Relaxed structures from a DFT study of these cases:
- Zn in place of one Rh atom in the top plane of the Rh(111) surface
- Zn in place of one Rh atom 2.2 Å below the Rh(111) surface
- Zn in place of one Rh atom 4.3 Å below the Rh(111) surface

They can include metastable forms, forms that only their symmetry keeps from distorting, and reference structures, such as a clean host or a free molecule. Many lattices were held, and may come from another functional. Learned potentials proposed many of the starting structures, and made any amorphous part.

A slab (53 Rh and 1 Zn atoms), relaxed in rev-vdW-DF2 with the first 18 atoms held:
54
Lattice="8.0755 0 0 -4.0377 6.9936 0 0 0 24.5" pbc="T T F"
Rh 1.346 0.777 5.5
Rh 4.038 0.777 5.5
Rh 6.73 0.777 5.5
Rh 0 3.108 5.5
Rh 2.692 3.108 5.5
Rh 5.384 3.108 5.5
Rh -1.346 5.439 5.5
Rh 1.346 5.439 5.5
Rh 4.038 5.439 5.5
Rh 0 0 7.698
Rh 2.692 0 7.698
Rh 5.384 0 7.698
Rh -1.346 2.331 7.698
Rh 1.346 2.331 7.698
Rh 4.038 2.331 7.698
Rh -2.692 4.662 7.698
Rh 0 4.662 7.698
Rh 2.692 4.662 7.698
Rh 0.002 1.555 9.873
Rh 2.69 1.555 9.873
Rh 5.384 1.554 9.892
Rh -1.344 3.887 9.873
Rh 1.346 3.885 9.873
Rh 4.036 3.887 9.873
Rh -2.692 6.217 9.881
Rh -0.001 6.214 9.873
Rh 2.692 6.214 9.873
Rh 1.346 0.779 12.088
Rh 4.038 0.777 12.078
Rh 6.729 0.777 12.078
Rh -0.003 3.107 12.085
Rh 2.695 3.107 12.085
Rh 5.384 3.108 12.078
Rh -1.344 5.439 12.088
Rh 1.346 5.443 12.085
Rh 4.036 5.439 12.088
Rh 5.384 0.008 14.262
Rh 1.346 2.327 14.27
Rh 4.044 2.328 14.262
Rh 6.723 2.328 14.262
Rh -2.692 4.679 14.272
Rh -0.004 4.665 14.27
Rh 2.695 4.665 14.27
Rh -4.024 6.985 14.272
Rh -1.36 6.985 14.272
Rh -0.001 1.569 16.421
Rh 2.693 1.569 16.421
Rh 5.384 1.554 16.417
Rh -1.333 3.877 16.421
Rh 1.346 3.885 16.438
Rh 4.025 3.877 16.421
Rh 0.014 6.21 16.421
Rh 2.678 6.21 16.421
Zn -2.692 6.217 16.592

A slab (53 Rh and 1 Zn atoms), relaxed in rev-vdW-DF2 with the first 18 atoms held:
54
Lattice="8.0755 0 0 -4.0377 6.9936 0 0 0 24.5" pbc="T T F"
Rh 1.346 0.777 5.5
Rh 4.038 0.777 5.5
Rh 6.73 0.777 5.5
Rh 0 3.108 5.5
Rh 2.692 3.108 5.5
Rh 5.384 3.108 5.5
Rh -1.346 5.439 5.5
Rh 1.346 5.439 5.5
Rh 4.038 5.439 5.5
Rh 0 0 7.698
Rh 2.692 0 7.698
Rh 5.384 0 7.698
Rh -1.346 2.331 7.698
Rh 1.346 2.331 7.698
Rh 4.038 2.331 7.698
Rh -2.692 4.662 7.698
Rh 0 4.662 7.698
Rh 2.692 4.662 7.698
Rh 0 1.554 9.877
Rh 2.692 1.554 9.877
Rh 5.383 1.554 9.877
Rh -1.346 3.885 9.87
Rh 1.346 3.885 9.87
Rh 4.038 3.885 9.877
Rh -2.692 6.217 9.877
Rh 0 6.217 9.87
Rh 2.692 6.216 9.877
Rh 1.353 0.781 12.091
Rh 4.038 0.77 12.077
Rh 6.723 0.781 12.091
Rh 0 3.11 12.086
Rh 2.686 3.112 12.078
Rh 5.39 3.112 12.077
Rh -1.345 5.439 12.086
Rh 1.345 5.439 12.086
Rh 4.038 5.431 12.091
Zn 4.038 2.331 14.248
Rh 0 0 14.278
Rh 2.693 0.003 14.273
Rh 5.383 0.003 14.273
Rh 1.349 2.331 14.273
Rh 6.727 2.331 14.273
Rh 0 4.662 14.255
Rh 2.694 4.66 14.273
Rh 5.382 4.66 14.273
Rh 0 1.554 16.424
Rh 2.706 1.562 16.411
Rh 5.37 1.562 16.411
Rh -1.348 3.884 16.413
Rh 1.349 3.884 16.413
Rh 4.038 3.869 16.411
Rh -2.692 6.216 16.425
Rh 0 6.22 16.413
Rh 2.692 6.216 16.425

A slab (53 Rh and 1 Zn atoms), relaxed in rev-vdW-DF2 with the first 18 atoms held:
54
Lattice="8.0755 0 0 -4.0377 6.9936 0 0 0 24.5" pbc="T T F"
Rh 1.346 0.777 5.5
Rh 4.038 0.777 5.5
Rh 6.73 0.777 5.5
Rh 0 3.108 5.5
Rh 2.692 3.108 5.5
Rh 5.384 3.108 5.5
Rh -1.346 5.439 5.5
Rh 1.346 5.439 5.5
Rh 4.038 5.439 5.5
Rh 0 0 7.698
Rh 2.692 0 7.698
Rh 5.384 0 7.698
Rh -1.346 2.331 7.698
Rh 1.346 2.331 7.698
Rh 4.038 2.331 7.698
Rh -2.692 4.662 7.698
Rh 0 4.662 7.698
Rh 2.692 4.662 7.698
Rh 2.692 1.55 9.881
Rh -0.003 1.552 9.878
Rh 5.387 1.552 9.878
Rh -1.346 3.882 9.868
Rh 1.342 3.888 9.881
Rh 4.042 3.888 9.881
Rh -2.694 6.218 9.868
Rh 0.003 6.218 9.868
Rh 2.692 6.22 9.878
Rh 1.345 0.779 12.087
Rh 4.038 0.779 12.088
Rh 6.73 0.777 12.089
Rh 0.002 3.107 12.087
Rh 2.692 3.108 12.093
Rh 5.382 3.107 12.088
Zn -1.346 5.44 12.078
Rh 1.348 5.439 12.087
Rh 4.036 5.439 12.088
Rh -1.346 2.336 14.264
Rh 1.348 2.332 14.27
Rh 4.036 2.332 14.27
Rh -2.683 4.668 14.294
Rh -0.009 4.668 14.294
Rh 2.692 4.66 14.27
Rh -4.033 6.991 14.264
Rh -1.346 6.983 14.294
Rh 1.341 6.991 14.264
Rh 0 1.554 16.42
Rh 2.692 1.571 16.438
Rh 5.384 1.554 16.421
Rh -1.346 3.884 16.44
Rh 1.361 3.877 16.438
Rh 4.023 3.877 16.438
Rh -2.693 6.218 16.44
Rh 0.001 6.217 16.44
Rh 2.692 6.217 16.421
